Relaxed point defects in In3Sc3S2Se4 (P-3m1)

Each is one defect in a periodic cell, named by the atoms that it adds and removes. Nearby atoms may have rearranged, and its site needn't be the most stable one. Unless it was free, the lattice is the bulk crystal's, which may come from another functional.

One S vacancy (In21S13Sc21Se28, charge +2), loosely relaxed in r2SCAN+rVV10:
83
Lattice="-7.6806 -6.6516 0 -9.6008 3.3258 0 -1.9202 3.3258 -22.6215" pbc="T T T"
In -11.525 0.09 -22.309
In -13.361 3.265 -22.299
In -9.687 3.264 -22.302
S -11.518 -2.16 -20.426
S -17.285 1.104 -20.366
S -13.419 1.115 -20.352
S -9.622 1.113 -20.354
S -5.701 1.066 -20.42
S -11.521 4.401 -20.351
S -7.739 4.389 -20.429
Sc -17.272 -1.089 -18.973
Sc -13.444 -1.116 -18.989
Sc -9.581 -1.13 -18.973
Sc -15.387 2.206 -18.969
Sc -7.673 2.21 -18.987
Sc -3.84 2.225 -18.985
Sc -11.521 2.208 -18.887
Se -5.76 3.325 -17.478
Se -9.61 -3.327 -17.434
Se -15.354 -0.016 -17.439
Se -11.529 -0.032 -17.411
Se -7.674 0.004 -17.43
Se -13.457 3.342 -17.411
Se -9.57 3.328 -17.418
In -11.533 -2.232 -15.117
In -7.678 -2.225 -15.131
In -13.441 1.096 -15.134
In -9.595 1.112 -15.129
In -5.769 1.129 -15.127
In -11.519 4.438 -15.127
In -7.665 4.435 -15.123
Se -17.268 -1.121 -12.864
Se -9.603 -1.115 -12.883
Se -5.755 -1.105 -12.877
Se -11.517 2.22 -12.868
Se -3.842 2.217 -12.86
Se -13.448 -1.11 -12.846
Se -7.678 2.237 -12.846
Sc -13.429 -3.318 -11.31
Sc -9.587 -3.335 -11.339
Sc -15.368 0.007 -11.325
Sc -11.522 0.001 -11.335
Sc -7.678 0.012 -11.345
Sc -3.836 0.005 -11.336
Sc -9.604 3.321 -11.314
Se -11.495 -2.217 -9.788
Se -7.681 -2.194 -9.806
Se -13.459 1.121 -9.777
Se -9.604 1.101 -9.789
Se -5.742 1.124 -9.769
Se -1.915 1.092 -9.767
Se -15.361 -2.209 -9.698
In -7.747 -4.344 -7.647
In -13.352 -1.088 -7.644
In -7.711 2.137 -7.633
In -11.423 -4.427 -7.514
In -5.795 -1.042 -7.539
In -11.554 2.133 -7.504
In -9.588 -1.121 -7.447
Se -13.499 -3.398 -5.292
Se -5.665 -3.345 -5.279
Se -9.632 3.424 -5.299
Se -3.837 0.006 -5.208
Se -9.606 -3.217 -5.014
Se -11.423 -0.057 -5.042
Se -7.771 -0.058 -5.042
Sc -11.764 -2.362 -3.728
Sc -7.437 -2.344 -3.728
Sc -15.359 -2.217 -3.669
Sc -9.604 1.388 -3.745
Sc -9.646 -5.481 -3.613
Sc -3.753 -2.205 -3.626
Sc -5.789 1.033 -3.629
S -7.632 -4.426 -2.269
S -5.72 -1.158 -2.256
S -13.458 -1.14 -2.271
S -1.883 -1.057 -2.261
S -7.704 2.246 -2.286
S -11.585 -4.439 -2.246
In -5.752 -3.352 -0.09
In -13.479 -3.323 -0.108
In -9.579 3.327 -0.075
In -3.839 -0.016 -0.043

One S vacancy (In21S13Sc21Se28, charge -2), loosely relaxed in r2SCAN+rVV10:
83
Lattice="-7.6806 -6.6516 0 -9.6008 3.3258 0 -1.9202 3.3258 -22.6215" pbc="T T T"
In -5.731 3.267 -22.46
In -15.343 -0.096 -22.409
In -7.702 0.012 -22.422
In -2.007 3.296 -22.447
S -11.52 -2.226 -20.324
S -17.272 1.108 -20.33
S -13.474 1.095 -20.315
S -9.572 1.097 -20.322
S -5.763 1.106 -20.326
S -7.656 4.436 -20.323
S -11.51 4.474 -20.301
Sc -13.434 -1.088 -18.974
Sc -9.608 -1.08 -18.981
Sc -15.331 2.225 -18.97
Sc -11.514 2.228 -19.05
Sc -7.681 2.211 -18.985
Sc -3.821 2.222 -18.973
Sc -9.6 5.529 -18.971
Se -9.589 -3.305 -17.388
Se -15.358 0.008 -17.387
Se -11.51 0.032 -17.418
Se -7.68 0.002 -17.397
Se -13.42 3.328 -17.402
Se -9.611 3.324 -17.423
Se -5.756 3.336 -17.385
In -11.525 -2.167 -15.205
In -7.678 -2.191 -15.174
In -13.446 1.133 -15.17
In -9.597 1.143 -15.194
In -5.767 1.127 -15.194
In -11.513 4.459 -15.188
In -7.703 4.451 -15.197
Se -17.273 -1.06 -12.882
Se -13.467 -1.058 -12.888
Se -5.77 -1.064 -12.881
Se -9.595 -1.046 -12.903
Se -11.515 2.273 -12.897
Se -7.685 2.27 -12.879
Se -3.85 2.275 -12.917
Sc -9.6 -3.265 -11.371
Sc -11.528 0.056 -11.365
Sc -3.847 0.061 -11.37
Sc -13.443 -3.272 -11.35
Sc -15.371 0.063 -11.324
Sc -7.684 0.06 -11.334
Sc -9.606 3.384 -11.335
Se -11.521 -2.155 -9.849
Se -7.701 -2.154 -9.796
Se -13.436 1.181 -9.813
Se -9.613 1.168 -9.802
Se -5.744 1.174 -9.799
Se -1.932 1.172 -9.826
Se -15.356 -2.158 -9.748
In -7.678 -4.403 -7.535
In -13.326 -1.22 -7.498
In -7.697 2.076 -7.511
In -11.573 2.222 -7.47
In -5.726 -1.219 -7.438
In -9.712 -1.144 -7.381
In -3.815 2.154 -7.435
Se -9.612 3.316 -5.171
Se -13.467 -3.389 -5.142
Se -5.686 -3.385 -5.136
Se -9.617 -3.311 -5.052
Se -7.7 -0.093 -5.099
Se -3.835 -0.051 -5.115
Se -11.48 -0.079 -5.024
Sc -15.36 -2.271 -3.575
Sc -11.653 -2.335 -3.584
Sc -7.564 -2.34 -3.63
Sc -5.752 1.048 -3.569
Sc -1.92 1.069 -3.573
Sc -9.575 1.178 -3.639
Sc -3.832 -2.272 -3.533
S -11.526 -4.516 -2.175
S -7.685 -4.481 -2.209
S -1.893 -1.151 -2.202
S -13.48 -1.127 -2.154
S -5.77 -1.127 -2.171
S -7.663 2.179 -2.206
In -9.64 -2.976 -0.618
In -11.118 -0.307 -0.627
In -7.921 -0.139 -0.584

One S vacancy (In21S13Sc21Se28, charge +1, atomic moments summing to 0.4 μB), relaxed in r2SCAN+rVV10:
83
Lattice="-7.6806 -6.6516 0 -9.6008 3.3258 0 -1.9202 3.3258 -22.6215" pbc="T T T"
In -9.625 -3.219 -22.615
In -11.526 0.178 -22.573
In -13.284 3.237 -22.517
In -9.78 3.259 -22.498
In -5.667 3.308 -22.546
S -17.283 1.092 -20.357
S -13.429 1.101 -20.384
S -9.614 1.1 -20.388
S -5.738 1.083 -20.355
S -11.526 4.407 -20.363
S -7.691 4.399 -20.382
S -11.518 -2.236 -20.339
Sc -13.439 -1.126 -18.987
Sc -9.591 -1.13 -18.982
Sc -15.366 2.204 -18.985
Sc -11.519 2.199 -18.963
Sc -7.675 2.201 -18.991
Sc -3.844 2.203 -18.957
Sc -9.589 5.536 -18.984
Se -9.593 -3.338 -17.413
Se -15.355 -0.014 -17.433
Se -11.517 -0.016 -17.421
Se -7.679 -0.012 -17.427
Se -13.442 3.304 -17.404
Se -9.593 3.315 -17.426
Se -5.77 3.319 -17.419
In -7.676 -2.226 -15.166
In -13.439 1.087 -15.157
In -9.594 1.106 -15.16
In -5.77 1.103 -15.159
In -11.516 4.429 -15.167
In -7.686 4.437 -15.156
In -11.523 -2.219 -15.149
Se -9.601 -1.111 -12.867
Se -5.754 -1.109 -12.859
Se -11.518 2.217 -12.861
Se -3.844 2.219 -12.862
Se -17.275 -1.117 -12.849
Se -13.449 -1.113 -12.844
Se -7.677 2.235 -12.847
Sc -13.43 -3.32 -11.314
Sc -9.592 -3.331 -11.333
Sc -15.367 0.004 -11.32
Sc -11.524 0 -11.33
Sc -7.679 0.014 -11.338
Sc -3.834 0.006 -11.333
Sc -9.604 3.321 -11.315
Se -11.504 -2.217 -9.777
Se -7.681 -2.193 -9.792
Se -13.456 1.121 -9.768
Se -9.606 1.104 -9.777
Se -5.742 1.123 -9.763
Se -1.913 1.097 -9.759
Se -15.361 -2.212 -9.702
In -7.736 -4.352 -7.624
In -13.365 -1.089 -7.612
In -7.705 2.152 -7.611
In -11.437 -4.428 -7.494
In -5.787 -1.052 -7.514
In -11.554 2.148 -7.482
In -9.593 -1.115 -7.444
Se -13.489 -3.377 -5.264
Se -5.682 -3.335 -5.255
Se -9.629 3.419 -5.28
Se -3.843 0.009 -5.194
Se -11.447 -0.041 -5.057
Se -7.76 -0.049 -5.065
Se -9.609 -3.224 -5.043
Sc -11.727 -2.337 -3.702
Sc -7.469 -2.321 -3.707
Sc -9.605 1.36 -3.736
Sc -9.644 -5.477 -3.606
Sc -15.362 -2.205 -3.647
Sc -3.775 -2.201 -3.604
Sc -5.794 1.051 -3.613
S -7.645 -4.414 -2.27
S -13.449 -1.13 -2.255
S -1.881 -1.064 -2.266
S -7.716 2.245 -2.283
S -11.584 -4.43 -2.248
S -5.743 -1.135 -2.234
In -13.5 -3.413 -0.029
In -5.675 -3.322 -0.038

One Se vacancy (In21S14Sc21Se27, charge +2), relaxed in r2SCAN+rVV10:
83
Lattice="-7.6806 -6.6516 0 -9.6008 3.3258 0 -1.9202 3.3258 -22.6215" pbc="T T T"
In -9.596 -3.334 -22.45
S -13.431 1.115 -20.351
S -5.83 1.051 -20.419
S -9.614 1.213 -20.43
S -7.586 4.404 -20.418
S -11.419 -2.265 -20.233
S -17.366 1.052 -20.235
S -11.524 4.551 -20.21
Sc -9.597 -0.857 -19.113
Sc -4.053 2.095 -19.096
Sc -9.374 5.431 -19.098
Sc -13.367 -1.098 -18.975
Sc -15.379 2.156 -18.979
Sc -7.678 2.226 -18.979
Sc -11.555 2.28 -18.968
Se -15.367 -0.024 -17.414
Se -11.478 0.007 -17.427
Se -7.719 -0.026 -17.438
Se -5.713 3.308 -17.419
Se -13.461 3.36 -17.408
Se -9.59 3.381 -17.419
In -13.436 1.099 -15.153
In -9.577 1.13 -15.153
In -5.816 1.109 -15.182
In -7.662 4.399 -15.167
In -11.538 4.589 -14.953
In -11.386 -2.296 -14.943
In -7.815 -2.313 -14.935
Se -13.398 -1.142 -12.913
Se -5.814 -1.14 -12.924
Se -11.519 2.268 -12.917
Se -17.288 -1.123 -12.835
Se -9.598 -1.111 -12.84
Se -7.689 2.215 -12.828
Se -3.85 2.216 -12.842
Sc -9.608 -3.331 -11.255
Sc -15.356 -0.004 -11.32
Sc -11.528 0.014 -11.321
Sc -7.674 0.011 -11.288
Sc -3.847 -0.009 -11.323
Sc -9.595 3.305 -11.28
Sc -5.783 3.324 -11.287
Se -15.36 -2.204 -9.757
Se -11.533 -2.197 -9.763
Se -7.662 -2.221 -9.765
Se -13.444 1.11 -9.816
Se -9.614 1.1 -9.756
Se -5.752 1.097 -9.768
Se -1.939 1.09 -9.76
In -11.517 -4.433 -7.478
In -7.689 -4.428 -7.479
In -13.441 -1.09 -7.476
In -9.6 -1.119 -7.477
In -5.749 -1.113 -7.463
In -11.536 2.207 -7.466
In -7.68 2.213 -7.476
Se -13.442 -3.315 -5.209
Se -9.603 -3.326 -5.185
Se -5.761 -3.318 -5.188
Se -11.519 -0.001 -5.193
Se -7.678 -0.005 -5.197
Se -3.843 0.003 -5.188
Se -9.605 3.326 -5.204
Sc -15.368 -2.211 -3.655
Sc -11.522 -2.214 -3.657
Sc -9.598 1.114 -3.653
Sc -5.77 1.122 -3.66
Sc -9.599 -5.545 -3.645
Sc -7.683 -2.227 -3.644
Sc -3.828 -2.211 -3.649
S -7.682 -4.427 -2.256
S -1.921 -1.112 -2.259
S -7.671 2.227 -2.275
S -11.537 -4.423 -2.244
S -13.431 -1.094 -2.242
S -9.597 -1.114 -2.24
S -5.76 -1.097 -2.201
In -5.78 -3.37 -0.183
In -3.781 0.017 -0.184
In -7.721 0.073 -0.185
In -9.623 -3.361 -0.08
In -13.457 -3.28 -0.118
In -11.469 0.003 -0.097

One Se vacancy (In21S14Sc21Se27, charge -2), relaxed in r2SCAN+rVV10:
83
Lattice="-7.6806 -6.6516 0 -9.6008 3.3258 0 -1.9202 3.3258 -22.6215" pbc="T T T"
In -7.95 -0.229 -22.579
In -2.305 3.289 -22.546
S -5.821 0.837 -20.28
S -9.629 0.97 -20.272
S -7.6 4.209 -20.295
S -17.361 0.881 -20.208
S -13.459 0.878 -20.099
S -11.546 4.274 -20.07
S -11.484 -2.506 -20.028
Sc -9.609 -1.149 -18.996
Sc -9.454 5.269 -19.031
Sc -4.012 1.896 -18.944
Sc -15.423 1.966 -18.872
Sc -7.691 2.021 -18.906
Sc -13.421 -1.321 -18.83
Sc -11.547 2.062 -18.838
Se -15.459 -0.199 -17.285
Se -11.492 -0.203 -17.288
Se -7.744 -0.204 -17.334
Se -13.493 3.146 -17.277
Se -5.757 3.102 -17.282
Se -9.572 3.188 -17.338
In -11.255 -2.5 -15.413
In -7.981 -2.48 -15.4
In -11.529 4.542 -15.433
In -5.85 0.945 -15.017
In -13.406 0.995 -15.002
In -9.635 1.082 -15.023
In -7.592 4.35 -15.01
Se -17.27 -1.11 -12.859
Se -3.856 2.21 -12.851
Se -13.419 -1.118 -12.803
Se -9.604 -1.092 -12.826
Se -5.76 -1.129 -12.834
Se -11.525 2.226 -12.829
Se -7.679 2.217 -12.799
Sc -13.418 -3.315 -11.29
Sc -9.601 -3.312 -11.343
Sc -15.355 0 -11.314
Sc -11.509 0.022 -11.287
Sc -7.682 -0.001 -11.299
Sc -3.841 0.013 -11.312
Sc -9.611 3.358 -11.305
Se -15.362 -2.191 -9.763
Se -11.5 -2.191 -9.751
Se -7.686 -2.2 -9.782
Se -5.754 1.126 -9.754
Se -9.59 1.154 -9.751
Se -1.921 1.154 -9.765
Se -13.441 1.139 -9.742
In -11.527 -4.327 -7.498
In -7.664 -4.315 -7.54
In -13.438 -1.019 -7.507
In -9.567 -0.992 -7.515
In -5.757 -1.014 -7.508
In -11.514 2.337 -7.517
In -7.653 2.332 -7.516
Se -13.441 -3.151 -5.251
Se -5.737 -3.154 -5.275
Se -9.603 -3.127 -5.315
Se -11.537 0.187 -5.308
Se -7.647 0.199 -5.297
Se -3.868 0.175 -5.294
Se -9.569 3.527 -5.313
Sc -9.598 -5.341 -3.766
Sc -9.588 1.327 -3.757
Sc -15.353 -2.027 -3.686
Sc -11.53 -2.009 -3.718
Sc -7.657 -2.015 -3.747
Sc -3.847 -2.026 -3.7
Sc -5.765 1.293 -3.677
S -9.568 -0.867 -2.456
S -1.919 -0.875 -2.468
S -11.498 -4.226 -2.384
S -7.691 -4.195 -2.431
S -13.429 -0.903 -2.331
S -5.762 -0.902 -2.297
S -7.686 2.409 -2.329
In -7.839 0.213 -0.233
In -13.03 -3.052 -0.084
In -9.646 -3.465 -0.04
In -3.629 -0.155 -0.033
In -11.139 -0.106 -0.004

One Se vacancy (In21S14Sc21Se27, charge +1, atomic moments summing to 0.4 μB), loosely relaxed in r2SCAN+rVV10:
83
Lattice="-7.6806 -6.6516 0 -9.6008 3.3258 0 -1.9202 3.3258 -22.6215" pbc="T T T"
In -9.6 -3.327 -22.385
S -5.807 1.067 -20.382
S -9.611 1.188 -20.402
S -7.613 4.418 -20.382
S -11.446 -2.253 -20.254
S -17.359 1.062 -20.264
S -13.435 1.113 -20.35
S -11.52 4.523 -20.251
Sc -9.597 -0.904 -19.086
Sc -4.002 2.121 -19.066
Sc -9.423 5.462 -19.064
Sc -13.39 -1.093 -18.957
Sc -15.379 2.163 -18.966
Sc -7.685 2.225 -18.96
Sc -11.548 2.265 -18.962
Se -15.385 -0.011 -17.389
Se -11.483 -0.008 -17.421
Se -7.718 -0.028 -17.425
Se -5.713 3.313 -17.407
Se -13.461 3.356 -17.414
Se -9.6 3.38 -17.419
In -11.327 -2.319 -15.182
In -7.885 -2.313 -15.16
In -11.532 4.647 -15.205
In -15.297 -2.229 -15.095
In -13.396 1.095 -15.063
In -5.815 1.055 -15.099
In -9.622 1.185 -15.074
Se -17.285 -1.126 -12.869
Se -13.41 -1.131 -12.869
Se -9.601 -1.112 -12.85
Se -5.788 -1.14 -12.888
Se -11.521 2.23 -12.856
Se -3.847 2.211 -12.871
Se -7.686 2.21 -12.827
Sc -9.602 -3.337 -11.31
Sc -15.357 -0.018 -11.326
Sc -11.521 0.002 -11.3
Sc -7.678 -0.009 -11.299
Sc -3.847 -0.007 -11.323
Sc -9.604 3.319 -11.294
Sc -5.758 3.322 -11.302
Se -15.359 -2.219 -9.759
Se -11.516 -2.223 -9.759
Se -7.674 -2.231 -9.771
Se -13.45 1.108 -9.777
Se -5.756 1.1 -9.766
Se -1.931 1.104 -9.763
Se -9.601 1.104 -9.746
In -11.518 -4.438 -7.496
In -7.685 -4.433 -7.512
In -13.438 -1.104 -7.496
In -9.597 -1.119 -7.496
In -5.764 -1.108 -7.488
In -11.528 2.223 -7.493
In -7.679 2.217 -7.492
Se -13.442 -3.317 -5.195
Se -9.604 -3.328 -5.185
Se -5.76 -3.32 -5.191
Se -11.52 0.005 -5.195
Se -7.683 0.004 -5.19
Se -3.845 0.005 -5.189
Se -9.605 3.33 -5.194
Sc -11.521 -2.21 -3.654
Sc -5.771 1.12 -3.652
Sc -9.6 -5.545 -3.638
Sc -15.371 -2.213 -3.646
Sc -7.682 -2.222 -3.647
Sc -3.831 -2.206 -3.65
Sc -9.601 1.121 -3.643
S -7.682 -4.416 -2.253
S -7.67 2.225 -2.26
S -11.533 -4.42 -2.24
S -13.434 -1.092 -2.24
S -9.598 -1.107 -2.238
S -5.761 -1.1 -2.206
S -1.93 -1.111 -2.249
In -5.772 -3.363 -0.164
In -3.785 0.019 -0.151
In -7.712 0.06 -0.158
In -13.459 -3.294 -0.094
In -11.478 0.011 -0.076
In -9.62 -3.35 -0.049

One Se vacancy (In21S14Sc21Se27, charge -1, atomic moments summing to 0.5 μB), relaxed in r2SCAN+rVV10:
83
Lattice="-7.6806 -6.6516 0 -9.6008 3.3258 0 -1.9202 3.3258 -22.6215" pbc="T T T"
In -13.114 3.255 -22.586
In -2.208 3.307 -22.511
S -5.824 0.841 -20.277
S -9.613 1.026 -20.28
S -7.579 4.22 -20.306
S -17.356 0.89 -20.207
S -13.452 0.903 -20.136
S -11.538 4.3 -20.095
S -11.444 -2.492 -20.026
Sc -9.592 -1.099 -19.03
Sc -4.025 1.897 -18.96
Sc -9.424 5.274 -19.049
Sc -15.409 1.974 -18.873
Sc -7.682 2.041 -18.893
Sc -13.396 -1.293 -18.846
Sc -11.544 2.084 -18.847
Se -15.437 -0.194 -17.301
Se -11.476 -0.182 -17.301
Se -7.737 -0.202 -17.335
Se -5.732 3.127 -17.286
Se -13.474 3.171 -17.273
Se -9.58 3.217 -17.336
In -11.265 -2.454 -15.308
In -7.949 -2.445 -15.269
In -11.531 4.549 -15.246
In -5.854 0.968 -15.056
In -9.613 1.08 -15.05
In -7.62 4.326 -15.053
In -13.433 0.985 -15.046
Se -17.282 -1.121 -12.871
Se -13.418 -1.137 -12.851
Se -9.605 -1.109 -12.854
Se -5.784 -1.142 -12.873
Se -11.526 2.235 -12.88
Se -3.859 2.209 -12.874
Se -7.689 2.209 -12.8
Sc -13.438 -3.316 -11.299
Sc -9.606 -3.32 -11.332
Sc -15.357 -0.007 -11.331
Sc -11.522 0.014 -11.321
Sc -7.685 -0.009 -11.301
Sc -3.849 0.002 -11.335
Sc -9.616 3.34 -11.304
Se -15.369 -2.194 -9.772
Se -11.511 -2.194 -9.773
Se -7.684 -2.212 -9.784
Se -13.446 1.127 -9.79
Se -9.609 1.135 -9.766
Se -5.755 1.118 -9.774
Se -1.937 1.139 -9.782
In -11.527 -4.335 -7.495
In -7.678 -4.327 -7.516
In -13.443 -1.014 -7.496
In -9.591 -1.012 -7.51
In -5.75 -1.021 -7.498
In -11.534 2.327 -7.505
In -7.67 2.321 -7.506
Se -13.45 -3.16 -5.256
Se -5.753 -3.167 -5.262
Se -9.609 -3.149 -5.289
Se -11.54 0.176 -5.288
Se -7.657 0.179 -5.293
Se -3.868 0.168 -5.269
Se -9.588 3.512 -5.295
Sc -9.602 -5.361 -3.731
Sc -15.364 -2.043 -3.682
Sc -11.533 -2.024 -3.716
Sc -7.674 -2.031 -3.733
Sc -3.85 -2.036 -3.691
Sc -9.591 1.309 -3.742
Sc -5.778 1.287 -3.683
S -11.521 -4.232 -2.366
S -7.69 -4.211 -2.386
S -9.581 -0.886 -2.434
S -1.92 -0.906 -2.436
S -13.443 -0.921 -2.317
S -5.77 -0.913 -2.284
S -7.686 2.399 -2.32
In -7.778 0.099 -0.237
In -5.875 -3.405 -0.07
In -13.175 -3.156 -0.115
In -9.657 -3.438 -0.044
In -3.56 -0.061 -0.036

One Sc vacancy (In21S14Sc20Se28, charge -3), relaxed in r2SCAN+rVV10:
83
Lattice="-7.6806 -6.6516 0 -9.6008 3.3258 0 -1.9202 3.3258 -22.6215" pbc="T T T"
In -9.589 -3.257 -22.371
In -15.343 -0.111 -22.391
In -11.467 -0.03 -22.373
In -7.744 -0.045 -22.354
In -5.876 3.325 -22.402
In -9.529 3.436 -22.422
S -11.706 -2.306 -20.514
S -17.12 0.994 -20.478
S -9.573 1.327 -20.514
S -13.407 1.081 -20.381
S -5.812 1.078 -20.373
S -11.517 4.485 -20.374
S -7.684 4.435 -20.245
Sc -13.384 -1.106 -18.964
Sc -15.413 2.194 -19.001
Sc -11.481 2.19 -19.026
Sc -3.837 2.265 -19.022
Sc -17.309 -1.06 -18.94
Sc -7.706 2.171 -18.949
Se -13.438 3.326 -17.537
Se -9.636 -3.384 -17.397
Se -15.364 0.006 -17.393
Se -11.536 0.036 -17.432
Se -7.626 0.003 -17.385
Se -9.599 3.312 -17.408
Se -5.743 3.335 -17.413
In -11.473 -2.18 -15.354
In -13.369 1.159 -15.375
In -7.732 -2.198 -15.337
In -9.614 1.053 -15.334
In -5.737 1.059 -15.342
In -11.577 4.441 -15.336
In -15.363 -2.213 -14.943
Se -7.672 2.207 -12.855
Se -17.289 -1.116 -12.842
Se -13.435 -1.094 -12.849
Se -9.598 -1.116 -12.803
Se -5.772 -1.106 -12.83
Se -11.512 2.195 -12.808
Se -3.816 2.226 -12.832
Sc -13.421 -3.326 -11.331
Sc -9.606 -3.326 -11.295
Sc -15.361 0.011 -11.318
Sc -11.504 0.006 -11.293
Sc -7.674 -0.011 -11.307
Sc -3.833 0.003 -11.327
Sc -9.603 3.318 -11.313
Se -15.349 -2.217 -9.771
Se -13.448 1.109 -9.751
Se -5.757 1.118 -9.765
Se -11.522 -2.223 -9.735
Se -7.673 -2.215 -9.728
Se -9.587 1.119 -9.73
Se -1.909 1.105 -9.738
In -7.67 -4.448 -7.493
In -13.437 -1.099 -7.468
In -5.751 -1.086 -7.481
In -11.532 2.209 -7.454
In -7.662 2.228 -7.481
In -3.844 2.202 -7.463
In -9.612 -1.095 -7.448
Se -13.437 -3.315 -5.221
Se -9.612 -3.324 -5.233
Se -5.76 -3.315 -5.23
Se -11.534 0.005 -5.19
Se -7.695 0.009 -5.225
Se -3.839 -0.006 -5.203
Se -9.609 3.323 -5.232
Sc -9.603 -5.533 -3.626
Sc -15.378 -2.211 -3.641
Sc -11.526 -2.232 -3.625
Sc -7.682 -2.219 -3.64
Sc -3.868 -2.21 -3.613
Sc -9.598 1.127 -3.628
Sc -5.767 1.113 -3.623
S -11.501 -4.441 -2.307
S -7.684 -4.424 -2.32
S -13.434 -1.107 -2.261
S -9.606 -1.091 -2.268
S -5.801 -1.114 -2.307
S -1.932 -1.111 -2.252
S -7.686 2.256 -2.329
In -11.522 -0.004 -0.253

One In vacancy (In20S14Sc21Se28, charge -1), relaxed in r2SCAN+rVV10:
83
Lattice="-7.6806 -6.6516 0 -9.6008 3.3258 0 -1.9202 3.3258 -22.6215" pbc="T T T"
In -5.689 3.318 -22.613
In -13.391 3.396 -22.607
S -11.526 -2.218 -20.399
S -17.271 1.107 -20.401
S -13.438 1.105 -20.365
S -9.599 1.102 -20.376
S -5.758 1.106 -20.373
S -11.521 4.423 -20.393
S -7.68 4.433 -20.373
Sc -13.419 -1.115 -19.013
Sc -9.596 -1.122 -19.037
Sc -15.37 2.202 -19.016
Sc -11.522 2.233 -19.014
Sc -7.679 2.217 -19.007
Sc -3.827 2.224 -19.032
Sc -9.606 5.549 -19.034
Se -9.597 -3.326 -17.453
Se -15.362 -0.008 -17.434
Se -11.508 -0.003 -17.435
Se -7.685 -0.001 -17.442
Se -13.443 3.333 -17.434
Se -9.595 3.333 -17.439
Se -5.754 3.32 -17.434
In -11.52 -2.224 -15.176
In -7.688 -2.218 -15.176
In -13.444 1.105 -15.181
In -9.6 1.108 -15.174
In -5.77 1.108 -15.182
In -11.52 4.441 -15.17
In -7.684 4.43 -15.174
Se -17.278 -1.109 -12.86
Se -13.441 -1.111 -12.862
Se -9.603 -1.109 -12.857
Se -5.762 -1.111 -12.861
Se -11.522 2.22 -12.865
Se -7.684 2.215 -12.856
Se -3.844 2.212 -12.86
Sc -9.599 -3.329 -11.315
Sc -15.361 0.001 -11.312
Sc -11.522 0.005 -11.314
Sc -7.679 0 -11.311
Sc -3.84 -0.001 -11.313
Sc -9.601 3.327 -11.311
Sc -5.762 3.325 -11.313
Se -15.359 -2.211 -9.767
Se -11.519 -2.214 -9.774
Se -7.68 -2.217 -9.765
Se -13.44 1.111 -9.766
Se -9.599 1.109 -9.769
Se -5.759 1.11 -9.764
Se -1.922 1.109 -9.768
In -11.517 -4.431 -7.457
In -9.602 -1.108 -7.451
In -7.681 -4.44 -7.448
In -13.433 -1.107 -7.447
In -5.758 -1.104 -7.441
In -11.512 2.219 -7.442
In -7.682 2.223 -7.443
Se -13.45 -3.32 -5.193
Se -9.605 -3.333 -5.189
Se -5.758 -3.333 -5.193
Se -11.515 0.006 -5.185
Se -7.694 0.006 -5.192
Se -3.837 0.007 -5.193
Se -9.602 3.325 -5.174
Sc -9.595 -5.55 -3.591
Sc -15.373 -2.222 -3.592
Sc -11.523 -2.216 -3.62
Sc -7.677 -2.233 -3.614
Sc -3.831 -2.202 -3.608
Sc -9.605 1.123 -3.587
Sc -5.78 1.114 -3.613
S -11.52 -4.431 -2.255
S -13.443 -1.105 -2.253
S -9.6 -1.102 -2.252
S -5.764 -1.103 -2.26
S -7.681 -4.42 -2.232
S -1.93 -1.108 -2.226
S -7.674 2.217 -2.229
In -9.569 -3.399 -0.003
In -5.805 -3.394 -0.005
In -13.509 -3.315 0.002
In -7.709 0.073 -0.013

One interstitial S atom (In21S15Sc21Se28, charge -2), relaxed in r2SCAN+rVV10:
85
Lattice="-7.6806 -6.6516 0 -9.6008 3.3258 0 -1.9202 3.3258 -22.6215" pbc="T T T"
In -9.486 -3.247 -22.286
In -11.223 0.101 -22.271
In -5.755 3.431 -22.248
S -14.881 2.455 -22.118
S -11.343 -2.162 -20.207
S -13.008 0.976 -20.194
S -17.286 1.07 -20.239
S -9.443 1.194 -20.181
S -5.616 1.498 -20.195
S -11.341 4.517 -20.08
S -7.533 4.496 -20.116
Sc -15.125 2.315 -19.495
Sc -13.287 -1.063 -18.779
Sc -17.129 -1.04 -18.785
Sc -9.429 -1.022 -18.825
Sc -11.335 2.259 -18.807
Sc -7.539 2.302 -18.798
Sc -3.682 2.293 -18.788
Se -7.42 0.005 -17.464
Se -15.204 0.197 -17.455
Se -13.392 3.32 -17.456
Se -9.461 -3.24 -17.203
Se -11.356 0.048 -17.194
Se -9.466 3.382 -17.153
Se -5.627 3.379 -17.159
In -7.55 -2.133 -15.175
In -9.355 1.014 -15.153
In -5.662 1.058 -15.162
In -13.413 1.161 -15.168
In -15.286 -1.994 -15.136
In -11.562 4.423 -15.109
In -11.456 -2.167 -14.995
Se -17.33 -1.104 -12.865
Se -11.519 2.17 -12.885
Se -7.667 2.236 -12.879
Se -13.446 -1.11 -12.791
Se -9.608 -1.136 -12.79
Se -5.779 -1.133 -12.794
Se -3.872 2.218 -12.816
Sc -9.623 3.317 -11.358
Sc -9.633 -3.348 -11.282
Sc -15.402 -0.027 -11.291
Sc -11.535 -0.018 -11.285
Sc -7.701 0.004 -11.305
Sc -3.852 -0.024 -11.323
Sc -5.792 3.323 -11.287
Se -15.425 -2.25 -9.761
Se -13.486 1.09 -9.777
Se -9.636 1.121 -9.787
Se -5.786 1.097 -9.781
Se -1.938 1.066 -9.798
Se -11.558 -2.244 -9.719
Se -7.719 -2.229 -9.749
In -7.812 -4.483 -7.512
In -13.579 -1.157 -7.502
In -9.707 -1.131 -7.501
In -5.868 -1.132 -7.505
In -7.797 2.122 -7.507
In -3.923 2.11 -7.487
In -11.673 2.163 -7.518
Se -13.611 -3.448 -5.373
Se -9.827 3.223 -5.358
Se -9.788 -3.401 -5.305
Se -5.964 -3.372 -5.344
Se -11.723 -0.086 -5.319
Se -7.845 -0.094 -5.277
Se -4.023 -0.094 -5.264
Sc -15.596 -2.317 -3.832
Sc -9.81 1.011 -3.758
Sc -11.736 -2.317 -3.748
Sc -7.877 -2.314 -3.702
Sc -4.047 -2.312 -3.709
Sc -5.935 1.015 -3.709
Sc -2.127 1.025 -3.698
S -7.865 -4.55 -2.472
S -13.728 -1.25 -2.519
S -7.891 2.133 -2.458
S -11.72 -4.476 -2.371
S -9.835 -1.205 -2.397
S -2.135 -1.225 -2.389
S -5.956 -1.21 -2.311
In -5.872 -3.486 -0.234
In -13.458 -3.409 -0.182
In -10.816 0.427 -0.198
In -7.584 0.356 -0.078
